Relaxed structures from a DFT study of an adatom of Se on free-standing monolayer WSe2 (2H) under 2% biaxial tension

They can include metastable forms and reference structures, such as a clean host or a free molecule. Learned potentials proposed many of the starting structures, and made any amorphous part.

A slab (Se73W36, charge +2), relaxed in r2SCAN+rVV10:
109
Lattice="20.191 0 0 -10.0955 17.4859 0 0 0 19" pbc="T T F"
Se 3.391 1.937 6.785
Se 6.732 1.942 6.807
Se 10.096 1.949 6.806
Se 13.461 1.942 6.807
Se 16.802 1.936 6.785
Se 0 1.951 6.848
Se -1.68 4.875 6.793
Se 1.682 4.874 6.793
Se 5.052 4.867 6.804
Se 8.421 4.858 6.807
Se 11.772 4.857 6.807
Se 15.14 4.867 6.804
Se -3.371 7.774 6.808
Se 0.001 7.78 6.814
Se 3.373 7.775 6.808
Se 6.728 7.773 6.808
Se 10.096 7.78 6.805
Se 13.464 7.774 6.808
Se -5.046 10.693 6.808
Se -1.677 10.685 6.811
Se 1.679 10.685 6.811
Se 5.047 10.693 6.808
Se 8.417 10.683 6.807
Se 11.775 10.683 6.807
Se -6.723 13.593 6.806
Se -3.368 13.597 6.809
Se 0.001 13.606 6.81
Se 3.37 13.598 6.81
Se 6.725 13.592 6.806
Se 10.096 13.602 6.809
Se -8.407 16.497 6.785
Se -5.048 16.519 6.812
Se -1.675 16.512 6.808
Se 1.677 16.511 6.809
Se 5.049 16.519 6.812
Se 8.409 16.498 6.786
W 3.344 0.004 8.448
W 16.847 0.003 8.449
W 1.756 2.94 8.433
W 5.048 2.924 8.448
W 15.145 2.924 8.447
W 18.436 2.941 8.433
W -3.357 5.828 8.448
W 3.358 5.829 8.448
W -8.399 14.572 8.448
W 8.4 14.572 8.449
W 10.097 17.427 8.431
W 10.096 0.012 8.454
W 8.41 2.912 8.452
W 11.783 2.912 8.452
W 0.001 5.833 8.456
W 6.739 5.827 8.451
W 10.096 5.843 8.452
W 13.453 5.827 8.45
W -1.691 8.74 8.456
W 1.693 8.739 8.456
W 8.41 8.74 8.453
W 11.783 8.739 8.453
W -5.048 8.754 8.454
W 5.05 8.755 8.454
W -3.358 11.654 8.455
W 0.001 11.668 8.456
W 3.36 11.654 8.456
W 6.736 11.652 8.453
W 10.097 11.661 8.452
W 13.456 11.652 8.453
W -5.049 14.576 8.453
W -1.689 14.568 8.455
W 1.69 14.568 8.455
W 5.051 14.576 8.453
W -3.353 17.483 8.452
W 3.355 17.483 8.452
Se -0.001 1.965 9.982
Se 3.378 1.943 10.101
Se 6.728 1.944 10.094
Se 13.465 1.944 10.094
Se 16.815 1.943 10.101
Se 10.096 1.95 10.099
Se -1.685 4.859 10.103
Se 1.687 4.858 10.103
Se 5.051 4.865 10.094
Se 8.419 4.858 10.096
Se 11.773 4.857 10.096
Se 15.141 4.865 10.094
Se -3.372 7.769 10.098
Se 0.001 7.777 10.099
Se 3.374 7.77 10.099
Se 6.728 7.771 10.097
Se 10.096 7.779 10.1
Se 13.464 7.771 10.097
Se -5.048 10.692 10.1
Se -1.678 10.685 10.101
Se 1.68 10.684 10.101
Se 5.049 10.692 10.101
Se 8.418 10.684 10.098
Se 11.774 10.683 10.098
Se -6.726 13.596 10.098
Se -3.37 13.599 10.1
Se 0 13.608 10.101
Se 3.372 13.599 10.1
Se 6.728 13.596 10.098
Se 10.096 13.605 10.09
Se -8.42 16.507 10.101
Se -5.054 16.524 10.091
Se -1.677 16.513 10.099
Se 1.679 16.513 10.099
Se 5.055 16.523 10.091
Se 8.422 16.507 10.101
Se -0.004 2.014 12.215

A slab (Se73W36, charge +1, net moment 1 μB), relaxed in r2SCAN+rVV10:
109
Lattice="20.191 0 0 -10.0955 17.4859 0 0 0 19" pbc="T T F"
Se 6.735 1.948 6.803
Se 10.099 1.943 6.805
Se 13.457 1.945 6.805
Se 16.824 1.948 6.806
Se -0.005 1.958 6.791
Se 3.367 1.964 6.789
Se -1.687 4.863 6.806
Se 1.683 4.861 6.812
Se 5.051 4.861 6.806
Se 8.413 4.86 6.806
Se 11.78 4.86 6.805
Se 15.143 4.858 6.806
Se -3.363 7.774 6.808
Se 0.001 7.771 6.81
Se 3.362 7.773 6.809
Se 6.731 7.774 6.807
Se 10.096 7.769 6.805
Se 13.46 7.771 6.806
Se -5.044 10.679 6.805
Se -1.684 10.686 6.809
Se 1.684 10.688 6.81
Se 5.047 10.683 6.807
Se 8.408 10.681 6.805
Se 11.78 10.684 6.808
Se -6.722 13.587 6.789
Se -3.363 13.601 6.811
Se 0.002 13.597 6.808
Se 3.361 13.599 6.807
Se 6.731 13.602 6.811
Se 10.085 13.583 6.785
Se -8.411 16.517 6.846
Se -5.026 16.507 6.786
Se -1.679 16.515 6.805
Se 1.684 16.516 6.806
Se 5.042 16.513 6.805
Se 8.39 16.512 6.784
W 3.43 0.034 8.431
W 6.731 0.001 8.445
W 10.096 -0.001 8.45
W 13.461 0.002 8.449
W 16.823 -0.002 8.445
W 20.128 0.026 8.432
W -1.677 2.921 8.447
W 5.046 2.916 8.446
W 8.417 2.916 8.448
W 11.777 2.919 8.449
W 15.139 2.914 8.448
W 10.096 5.827 8.45
W 13.462 5.829 8.45
W 11.777 8.742 8.449
W -6.72 11.659 8.447
W 6.729 11.655 8.45
W 10.088 11.657 8.446
W 11.772 14.508 8.432
W -5.058 14.575 8.448
W 5.042 14.571 8.449
W 8.428 14.579 8.445
W 1.681 2.91 8.45
W -3.368 5.832 8.451
W -0.004 5.827 8.453
W 3.37 5.83 8.452
W 6.73 5.832 8.45
W -1.68 8.744 8.453
W 1.681 8.746 8.453
W 5.047 8.741 8.452
W 8.416 8.741 8.45
W 15.142 8.74 8.451
W -3.369 11.656 8.452
W -0.001 11.656 8.453
W 3.368 11.658 8.452
W -1.677 14.573 8.451
W 1.681 14.575 8.451
Se -8.403 16.527 9.978
Se -0.007 1.943 10.097
Se 3.37 1.948 10.097
Se 6.734 1.946 10.089
Se 10.097 1.943 10.093
Se 13.458 1.945 10.093
Se 16.825 1.946 10.088
Se -1.688 4.859 10.095
Se 1.684 4.856 10.093
Se 5.052 4.856 10.093
Se 8.412 4.858 10.093
Se 11.779 4.86 10.095
Se 15.143 4.856 10.094
Se -3.365 7.773 10.096
Se 0.001 7.77 10.097
Se 3.364 7.772 10.097
Se 6.732 7.773 10.095
Se 10.097 7.769 10.094
Se 13.458 7.771 10.094
Se -5.047 10.682 10.095
Se -1.685 10.687 10.097
Se 1.684 10.689 10.096
Se 5.049 10.685 10.096
Se 8.411 10.684 10.093
Se 11.779 10.687 10.087
Se -6.734 13.594 10.096
Se -3.368 13.605 10.09
Se 0.001 13.599 10.096
Se 3.363 13.601 10.096
Se 6.737 13.606 10.086
Se 10.096 13.591 10.096
Se -5.039 16.516 10.097
Se -1.683 16.517 10.092
Se 1.684 16.517 10.094
Se 5.046 16.514 10.092
Se 8.403 16.518 10.096
Se -8.386 16.554 12.216

A slab (Se73W36), relaxed in r2SCAN+rVV10:
109
Lattice="20.191 0 0 -10.0955 17.4859 0 0 0 19" pbc="T T F"
Se 6.732 1.943 6.804
Se 10.097 1.943 6.802
Se 13.46 1.943 6.802
Se 16.825 1.943 6.804
Se -0.005 1.961 6.783
Se 3.371 1.961 6.783
Se -1.684 4.863 6.801
Se 1.683 4.859 6.807
Se 5.05 4.863 6.801
Se 8.414 4.858 6.802
Se 11.778 4.857 6.804
Se 15.143 4.858 6.802
Se -3.364 7.772 6.805
Se 0.001 7.773 6.805
Se 3.365 7.773 6.805
Se 6.73 7.772 6.805
Se 10.095 7.77 6.802
Se 13.462 7.77 6.802
Se -5.043 10.681 6.801
Se -1.681 10.685 6.805
Se 1.683 10.686 6.808
Se 5.047 10.685 6.805
Se 8.409 10.681 6.801
Se 11.779 10.684 6.804
Se -6.717 13.586 6.783
Se -3.363 13.599 6.807
Se 0.002 13.599 6.805
Se 3.365 13.599 6.805
Se 6.73 13.599 6.807
Se 10.083 13.586 6.783
Se -8.412 16.514 6.838
Se -5.029 16.51 6.783
Se -1.676 16.513 6.801
Se 1.683 16.513 6.805
Se 5.042 16.513 6.801
Se 8.395 16.51 6.783
W 3.419 0.031 8.425
W 10.096 0.001 8.446
W 13.461 0.001 8.446
W 20.137 0.031 8.425
W -1.677 2.921 8.441
W 1.683 2.905 8.441
W 5.043 2.921 8.441
W 8.416 2.916 8.444
W 11.778 2.913 8.445
W 15.141 2.915 8.444
W -3.366 5.828 8.445
W -0.003 5.83 8.446
W 3.369 5.83 8.446
W 6.732 5.828 8.446
W 10.095 5.829 8.445
W 13.462 5.829 8.445
W -5.048 8.742 8.445
W -1.681 8.743 8.448
W 1.683 8.742 8.449
W 5.047 8.744 8.448
W 8.414 8.742 8.446
W 11.779 8.74 8.444
W -6.722 11.658 8.441
W -3.365 11.653 8.446
W 0 11.658 8.449
W 3.367 11.658 8.449
W 6.731 11.653 8.446
W 10.088 11.658 8.441
W 11.779 14.509 8.425
W -5.056 14.576 8.44
W -1.679 14.573 8.446
W 1.683 14.57 8.448
W 5.045 14.573 8.446
W 8.422 14.576 8.441
W -3.362 17.478 8.441
W 6.728 17.478 8.441
Se -8.413 16.514 9.979
Se -0.005 1.944 10.088
Se 3.371 1.944 10.088
Se 6.73 1.942 10.081
Se 10.096 1.944 10.088
Se 13.461 1.944 10.088
Se 16.827 1.942 10.081
Se -1.684 4.858 10.088
Se 1.683 4.851 10.083
Se 5.05 4.858 10.088
Se 8.414 4.856 10.088
Se 11.778 4.857 10.086
Se 15.143 4.856 10.088
Se -3.365 7.771 10.088
Se 0 7.771 10.091
Se 3.366 7.771 10.091
Se 6.731 7.771 10.088
Se 10.097 7.771 10.088
Se 13.46 7.771 10.088
Se -5.047 10.684 10.088
Se -1.683 10.686 10.091
Se 1.683 10.686 10.09
Se 5.049 10.686 10.091
Se 8.413 10.684 10.088
Se 11.779 10.687 10.081
Se -6.731 13.595 10.088
Se -3.37 13.603 10.083
Se 0 13.6 10.091
Se 3.366 13.6 10.091
Se 6.736 13.603 10.083
Se 10.097 13.595 10.088
Se -5.043 16.518 10.088
Se -1.68 16.515 10.088
Se 1.683 16.515 10.088
Se 5.046 16.515 10.088
Se 8.409 16.518 10.088
Se -8.414 16.514 12.217

A slab (Se73W36), relaxed in r2SCAN+rVV10:
109
Lattice="20.191 0 0 -10.0955 17.4859 0 0 0 19" pbc="T T F"
Se 3.367 1.942 6.804
Se 6.732 1.941 6.803
Se 10.095 1.941 6.803
Se 13.46 1.942 6.804
Se 0.006 1.96 6.783
Se 16.821 1.96 6.783
Se -1.682 4.857 6.808
Se 1.685 4.862 6.802
Se 5.049 4.857 6.803
Se 8.413 4.856 6.805
Se 11.778 4.857 6.803
Se 15.142 4.862 6.801
Se -3.364 7.772 6.806
Se 0 7.772 6.806
Se 3.364 7.771 6.806
Se 6.73 7.769 6.803
Se 10.096 7.769 6.803
Se 13.462 7.771 6.806
Se -5.046 10.684 6.806
Se -1.682 10.684 6.809
Se 1.681 10.684 6.806
Se 5.044 10.68 6.802
Se 8.413 10.683 6.804
Se 11.783 10.68 6.802
Se -6.729 13.598 6.808
Se -3.364 13.597 6.806
Se -0.001 13.597 6.806
Se 3.364 13.598 6.808
Se 6.718 13.584 6.783
Se 10.109 13.584 6.783
Se -8.394 16.509 6.783
Se -5.041 16.511 6.802
Se -1.682 16.512 6.806
Se 1.677 16.511 6.802
Se 5.029 16.508 6.783
Se 8.413 16.513 6.837
W 0.054 0.03 8.425
W 6.731 0 8.447
W 10.096 0 8.447
W 16.772 0.03 8.425
W 1.678 2.919 8.441
W 5.051 2.914 8.445
W 8.413 2.912 8.446
W 11.776 2.914 8.445
W 15.149 2.919 8.441
W 18.509 2.903 8.441
W 0.004 5.829 8.447
W 3.367 5.827 8.446
W 6.73 5.828 8.446
W 10.097 5.828 8.446
W 13.46 5.827 8.446
W 16.823 5.829 8.447
W -5.046 8.742 8.449
W -1.682 8.74 8.45
W 1.682 8.742 8.449
W 5.049 8.741 8.447
W 8.413 8.739 8.445
W 11.778 8.741 8.447
W -3.366 11.656 8.45
W 0.001 11.656 8.45
W 3.366 11.652 8.447
W 6.723 11.657 8.442
W 10.104 11.657 8.442
W 13.461 11.652 8.447
W 8.413 14.508 8.425
W -5.044 14.572 8.447
W -1.682 14.569 8.449
W 1.68 14.572 8.447
W 5.056 14.575 8.441
W 11.77 14.575 8.441
W -6.727 17.477 8.441
W 3.363 17.477 8.441
Se 8.413 16.513 9.979
Se 0.006 1.943 10.088
Se 3.364 1.941 10.081
Se 6.73 1.942 10.089
Se 10.096 1.942 10.089
Se 13.462 1.941 10.081
Se 16.821 1.943 10.088
Se -1.682 4.85 10.083
Se 1.684 4.857 10.089
Se 5.049 4.855 10.089
Se 8.413 4.856 10.088
Se 11.778 4.855 10.089
Se 15.142 4.857 10.089
Se -3.365 7.769 10.092
Se 0 7.769 10.092
Se 3.366 7.77 10.089
Se 6.732 7.77 10.089
Se 10.095 7.77 10.089
Se 13.46 7.77 10.089
Se -5.048 10.685 10.092
Se -1.682 10.684 10.091
Se 1.684 10.685 10.092
Se 5.048 10.683 10.089
Se 8.413 10.686 10.082
Se 11.779 10.683 10.089
Se -6.735 13.602 10.084
Se -3.366 13.599 10.092
Se 0.001 13.599 10.092
Se 3.371 13.602 10.084
Se 6.732 13.593 10.089
Se 10.094 13.593 10.089
Se -8.409 16.517 10.089
Se -5.046 16.514 10.089
Se -1.682 16.514 10.089
Se 1.682 16.514 10.089
Se 5.045 16.517 10.089
Se 8.413 16.512 12.217

A slab (Se73W36), relaxed in HSE06:
109
Lattice="20.1177 0 0 -10.0589 17.4225 0 0 0 19" pbc="T T F"
Se 6.706 1.936 6.799
Se 10.059 1.936 6.796
Se 13.411 1.936 6.796
Se 16.764 1.936 6.798
Se -0.005 1.952 6.781
Se 3.358 1.952 6.781
Se -1.678 4.845 6.795
Se 1.676 4.84 6.802
Se 5.031 4.846 6.796
Se 8.383 4.84 6.796
Se 11.735 4.84 6.798
Se 15.088 4.84 6.796
Se -3.352 7.744 6.799
Se 0.001 7.744 6.799
Se 3.352 7.744 6.799
Se 6.705 7.744 6.799
Se 10.058 7.742 6.796
Se 13.412 7.742 6.796
Se -5.025 10.643 6.795
Se -1.675 10.647 6.799
Se 1.677 10.647 6.802
Se 5.028 10.647 6.799
Se 8.378 10.643 6.796
Se 11.736 10.646 6.799
Se -6.695 13.538 6.781
Se 0.001 13.549 6.799
Se 3.352 13.55 6.799
Se 10.048 13.538 6.781
Se -3.352 13.55 6.802
Se 6.706 13.551 6.802
Se -8.382 16.454 6.834
Se -5.012 16.451 6.78
Se -1.67 16.452 6.795
Se 1.676 16.453 6.799
Se 5.023 16.453 6.795
Se 8.366 16.451 6.78
W 3.403 0.029 8.422
W 10.059 0.001 8.436
W 13.412 0.001 8.436
W 20.068 0.029 8.421
W -1.672 2.91 8.433
W 1.676 2.894 8.434
W 5.024 2.91 8.433
W 8.385 2.905 8.435
W 11.735 2.903 8.435
W 15.086 2.905 8.434
W -3.354 5.807 8.436
W -0.003 5.809 8.437
W 3.356 5.809 8.438
W 6.707 5.807 8.436
W 10.058 5.808 8.436
W 13.413 5.808 8.435
W -5.03 8.71 8.436
W -1.675 8.712 8.438
W 1.676 8.71 8.439
W 5.028 8.712 8.438
W 8.383 8.71 8.436
W 11.735 8.708 8.435
W -6.697 11.616 8.433
W -3.353 11.611 8.437
W -0.001 11.615 8.439
W 3.354 11.615 8.439
W 6.706 11.611 8.437
W 10.051 11.616 8.433
W -5.037 14.523 8.433
W -1.673 14.52 8.437
W 1.676 14.517 8.438
W 5.026 14.521 8.437
W 8.391 14.524 8.433
W 11.736 14.461 8.422
W -3.349 17.414 8.433
W 6.703 17.415 8.432
Se -8.383 16.455 9.977
Se -0.007 1.939 10.078
Se 3.359 1.939 10.078
Se 6.705 1.935 10.069
Se 10.059 1.936 10.075
Se 13.412 1.936 10.075
Se 16.765 1.935 10.069
Se -1.678 4.841 10.076
Se 1.676 4.834 10.071
Se 5.031 4.841 10.076
Se 8.383 4.839 10.075
Se 11.735 4.839 10.073
Se 15.088 4.839 10.075
Se -3.354 7.743 10.075
Se 0 7.743 10.078
Se 3.353 7.743 10.078
Se 6.706 7.743 10.075
Se 10.06 7.743 10.075
Se 13.411 7.743 10.075
Se -5.028 10.644 10.076
Se -1.677 10.647 10.078
Se 1.677 10.647 10.077
Se 5.03 10.647 10.078
Se 8.382 10.645 10.077
Se 11.736 10.648 10.069
Se -6.705 13.544 10.078
Se 10.059 13.544 10.078
Se -3.357 13.553 10.07
Se 0 13.551 10.078
Se 3.353 13.551 10.078
Se 6.71 13.554 10.071
Se -5.023 16.458 10.077
Se -1.674 16.455 10.076
Se 1.676 16.455 10.075
Se 5.027 16.455 10.076
Se 8.377 16.459 10.078
Se -8.386 16.459 12.22

A slab (Se73W36, charge -1, net moment 1 μB), relaxed in r2SCAN+rVV10:
109
Lattice="20.191 0 0 -10.0955 17.4859 0 0 0 19" pbc="T T F"
Se 3.368 1.942 6.804
Se 6.732 1.941 6.804
Se 10.094 1.941 6.804
Se 13.46 1.943 6.804
Se 0.006 1.96 6.782
Se 16.82 1.96 6.782
Se -1.682 4.857 6.808
Se 1.685 4.862 6.802
Se 5.049 4.856 6.804
Se 8.413 4.856 6.807
Se 11.777 4.857 6.805
Se 15.142 4.863 6.801
Se -3.364 7.772 6.807
Se 0 7.772 6.807
Se 3.364 7.771 6.808
Se 6.73 7.769 6.806
Se 10.097 7.769 6.806
Se 13.463 7.771 6.807
Se -5.045 10.683 6.808
Se -1.682 10.684 6.811
Se 1.68 10.683 6.809
Se 5.044 10.679 6.805
Se 8.414 10.682 6.807
Se 11.783 10.679 6.804
Se -6.728 13.597 6.809
Se -3.364 13.596 6.808
Se -0.001 13.596 6.808
Se 3.364 13.597 6.809
Se 6.718 13.585 6.787
Se 10.109 13.584 6.786
Se -8.394 16.508 6.783
Se -5.041 16.51 6.803
Se -1.682 16.511 6.807
Se 1.676 16.511 6.803
Se 5.029 16.508 6.784
Se 8.414 16.513 6.845
W 0.061 0.034 8.424
W 6.731 -0.001 8.445
W 10.095 -0.001 8.445
W 16.768 0.034 8.424
W 1.678 2.919 8.438
W 5.05 2.914 8.443
W 8.413 2.911 8.445
W 11.776 2.914 8.442
W 15.149 2.92 8.438
W 18.509 2.902 8.437
W 0.004 5.829 8.445
W 3.367 5.827 8.445
W 6.73 5.826 8.446
W 10.096 5.827 8.446
W 13.46 5.828 8.445
W 16.823 5.829 8.444
W -5.046 8.741 8.448
W -1.682 8.74 8.449
W 1.681 8.741 8.448
W 5.048 8.739 8.446
W 8.413 8.739 8.445
W 11.779 8.74 8.446
W -3.365 11.656 8.449
W 0 11.655 8.449
W 3.364 11.652 8.447
W 6.724 11.656 8.441
W 10.105 11.656 8.441
W 13.461 11.652 8.446
W 8.414 14.504 8.428
W -5.044 14.571 8.445
W -1.683 14.568 8.448
W 1.68 14.57 8.445
W 5.054 14.574 8.439
W 11.771 14.576 8.439
W -6.727 17.477 8.439
W 3.363 17.478 8.439
Se 8.414 16.517 9.971
Se 0.007 1.945 10.085
Se 3.365 1.941 10.076
Se 6.73 1.942 10.084
Se 10.096 1.941 10.084
Se 13.462 1.942 10.076
Se 16.82 1.946 10.084
Se -1.682 4.85 10.078
Se 1.684 4.856 10.084
Se 5.048 4.854 10.085
Se 8.413 4.855 10.084
Se 11.778 4.855 10.084
Se 15.142 4.856 10.084
Se -3.365 7.768 10.088
Se 0 7.768 10.088
Se 3.366 7.769 10.086
Se 6.731 7.769 10.085
Se 10.096 7.769 10.085
Se 13.461 7.769 10.086
Se -5.048 10.684 10.088
Se -1.682 10.684 10.088
Se 1.683 10.684 10.088
Se 5.048 10.682 10.085
Se 8.414 10.686 10.079
Se 11.779 10.682 10.086
Se -6.734 13.602 10.079
Se -3.366 13.599 10.088
Se 0.001 13.598 10.088
Se 3.37 13.601 10.08
Se 6.729 13.592 10.085
Se 10.098 13.591 10.086
Se -8.407 16.517 10.085
Se -5.046 16.513 10.084
Se -1.682 16.514 10.085
Se 1.681 16.514 10.083
Se 5.042 16.517 10.084
Se 8.417 16.543 12.218

A slab (Se73W36, charge -1, net moment 1 μB), relaxed in r2SCAN+rVV10:
109
Lattice="20.191 0 0 -10.0955 17.4859 0 0 0 19" pbc="T T F"
Se 3.367 1.945 6.802
Se 6.733 1.943 6.799
Se 10.096 1.944 6.798
Se 13.461 1.944 6.801
Se 0.007 1.962 6.784
Se 16.822 1.961 6.782
Se -1.682 4.858 6.805
Se 1.685 4.864 6.799
Se 5.05 4.859 6.799
Se 8.414 4.858 6.8
Se 11.779 4.858 6.799
Se 15.143 4.864 6.798
Se -3.363 7.773 6.802
Se 0.001 7.774 6.802
Se 3.365 7.773 6.801
Se 6.731 7.771 6.799
Se 10.097 7.771 6.799
Se 13.463 7.772 6.802
Se -5.045 10.686 6.802
Se -1.682 10.686 6.804
Se 1.682 10.686 6.802
Se 5.044 10.682 6.798
Se 8.413 10.685 6.802
Se 11.783 10.682 6.8
Se -6.729 13.6 6.805
Se -3.363 13.599 6.802
Se 0 13.599 6.802
Se 3.365 13.6 6.805
Se 6.718 13.586 6.783
Se 10.109 13.588 6.784
Se -8.394 16.51 6.785
Se -5.041 16.514 6.799
Se -1.681 16.514 6.801
Se 1.678 16.513 6.798
Se 5.031 16.511 6.782
Se 8.413 16.516 6.848
W 0.059 0.036 8.427
W 6.733 0.002 8.44
W 10.096 0.002 8.439
W 16.766 0.035 8.426
W 1.679 2.923 8.437
W 5.051 2.916 8.438
W 8.415 2.914 8.439
W 11.777 2.916 8.438
W 15.149 2.921 8.437
W 18.508 2.906 8.438
W -3.367 5.831 8.441
W 0.004 5.832 8.441
W 3.367 5.831 8.44
W 6.731 5.829 8.439
W 10.098 5.829 8.439
W 13.46 5.828 8.44
W -5.045 8.743 8.442
W -1.681 8.743 8.443
W 1.683 8.744 8.442
W 5.048 8.742 8.44
W 8.414 8.741 8.438
W 11.779 8.741 8.44
W -6.728 11.655 8.441
W -3.364 11.658 8.443
W 0.002 11.658 8.442
W 3.366 11.654 8.441
W 6.722 11.658 8.437
W 10.103 11.658 8.437
W 8.412 14.504 8.427
W -5.043 14.572 8.441
W -1.681 14.571 8.442
W 1.68 14.573 8.441
W 5.056 14.577 8.437
W 11.773 14.576 8.438
W -6.726 17.48 8.437
W 3.363 17.479 8.437
Se 8.413 16.515 9.97
Se 0.008 1.95 10.084
Se 3.366 1.944 10.074
Se 6.732 1.944 10.079
Se 10.097 1.944 10.079
Se 13.462 1.943 10.073
Se 16.82 1.948 10.085
Se -1.682 4.854 10.076
Se 1.686 4.861 10.08
Se 5.05 4.858 10.079
Se 8.414 4.858 10.078
Se 11.779 4.856 10.079
Se 15.143 4.86 10.08
Se -3.364 7.771 10.082
Se 0.001 7.772 10.082
Se 3.366 7.772 10.08
Se 6.732 7.771 10.079
Se 10.096 7.771 10.079
Se 13.461 7.771 10.079
Se -5.046 10.686 10.082
Se -1.682 10.686 10.082
Se 1.684 10.686 10.082
Se 5.047 10.683 10.08
Se 8.413 10.686 10.074
Se 11.78 10.683 10.079
Se -6.733 13.603 10.076
Se -3.364 13.6 10.082
Se 0.002 13.601 10.082
Se 3.369 13.603 10.075
Se 6.729 13.592 10.083
Se 10.098 13.593 10.083
Se -8.404 16.517 10.083
Se -5.043 16.516 10.079
Se -1.681 16.516 10.079
Se 1.681 16.515 10.08
Se 5.041 16.518 10.085
Se 8.407 16.516 12.218

A slab (Se73W36, charge -2), relaxed in r2SCAN+rVV10:
109
Lattice="20.191 0 0 -10.0955 17.4859 0 0 0 19" pbc="T T F"
Se 8.42 16.5 6.523
Se 0 1.909 6.686
Se 3.37 1.943 6.663
Se 6.732 1.938 6.669
Se 10.094 1.937 6.671
Se 13.454 1.945 6.662
Se 16.822 1.903 6.695
Se -1.683 4.835 6.672
Se 1.676 4.852 6.667
Se 5.046 4.858 6.67
Se 8.413 4.858 6.668
Se 11.781 4.859 6.671
Se 15.15 4.855 6.665
Se -3.362 7.768 6.672
Se -0.001 7.767 6.672
Se 3.364 7.773 6.668
Se 6.73 7.775 6.668
Se 10.098 7.775 6.668
Se 13.464 7.773 6.668
Se -5.049 10.689 6.671
Se -1.682 10.685 6.669
Se 1.686 10.689 6.671
Se 5.049 10.694 6.669
Se 8.414 10.688 6.664
Se 11.78 10.692 6.668
Se -6.744 13.61 6.669
Se -3.368 13.599 6.671
Se 0.005 13.6 6.672
Se 3.382 13.611 6.67
Se 6.752 13.617 6.679
Se 10.075 13.617 6.682
Se -8.443 16.534 6.695
Se -5.049 16.509 6.665
Se -1.682 16.509 6.667
Se 1.685 16.509 6.664
Se 5.083 16.539 6.701
W 3.387 0.015 8.309
W 13.434 0.021 8.31
W 1.705 2.914 8.31
W 5.048 2.911 8.307
W 8.412 2.914 8.308
W 11.779 2.912 8.308
W 15.112 2.922 8.311
W 18.51 2.897 8.313
W -3.361 5.821 8.311
W -0.004 5.821 8.311
W 3.358 5.829 8.309
W 6.731 5.831 8.308
W 10.095 5.832 8.308
W 13.472 5.831 8.309
W -5.047 8.745 8.31
W -1.681 8.744 8.311
W 1.683 8.744 8.31
W 5.046 8.747 8.309
W 8.414 8.747 8.307
W 11.782 8.747 8.308
W 10.091 11.647 8.309
W -6.731 11.666 8.311
W -3.364 11.656 8.311
W 0 11.656 8.311
W 3.368 11.666 8.311
W 6.739 11.651 8.309
W -5.055 14.57 8.311
W -1.682 14.57 8.31
W 1.691 14.572 8.311
W 5.061 14.575 8.314
W 11.769 14.575 8.314
W 8.41 14.689 8.309
W 6.879 17.408 8.323
W 9.964 17.421 8.317
W -3.365 17.476 8.309
W 0.002 17.474 8.309
Se 6.731 1.939 9.948
Se 10.094 1.939 9.947
Se 16.819 1.915 9.948
Se 5.047 4.857 9.947
Se 8.413 4.858 9.948
Se 11.78 4.859 9.946
Se -3.363 7.768 9.949
Se 0 7.767 9.95
Se 3.365 7.772 9.95
Se 6.731 7.775 9.948
Se 10.097 7.775 9.948
Se -3.368 13.6 9.95
Se 0.004 13.6 9.95
Se 10.074 13.613 9.949
Se -8.436 16.533 9.941
Se 5.072 16.536 9.941
Se 0.004 1.917 9.953
Se 3.371 1.943 9.955
Se 13.453 1.946 9.957
Se -1.682 4.837 9.954
Se 1.678 4.852 9.954
Se 15.148 4.855 9.957
Se 13.463 7.773 9.95
Se -5.049 10.689 9.95
Se -1.682 10.685 9.952
Se 1.686 10.689 9.95
Se 5.051 10.693 9.951
Se 8.415 10.687 9.953
Se 11.778 10.692 9.952
Se -6.743 13.608 9.956
Se 3.381 13.61 9.955
Se 6.752 13.613 9.953
Se -5.049 16.511 9.955
Se -1.682 16.511 9.951
Se 1.685 16.511 9.958
Se 8.421 16.495 10.117
Se 8.447 16.407 12.477
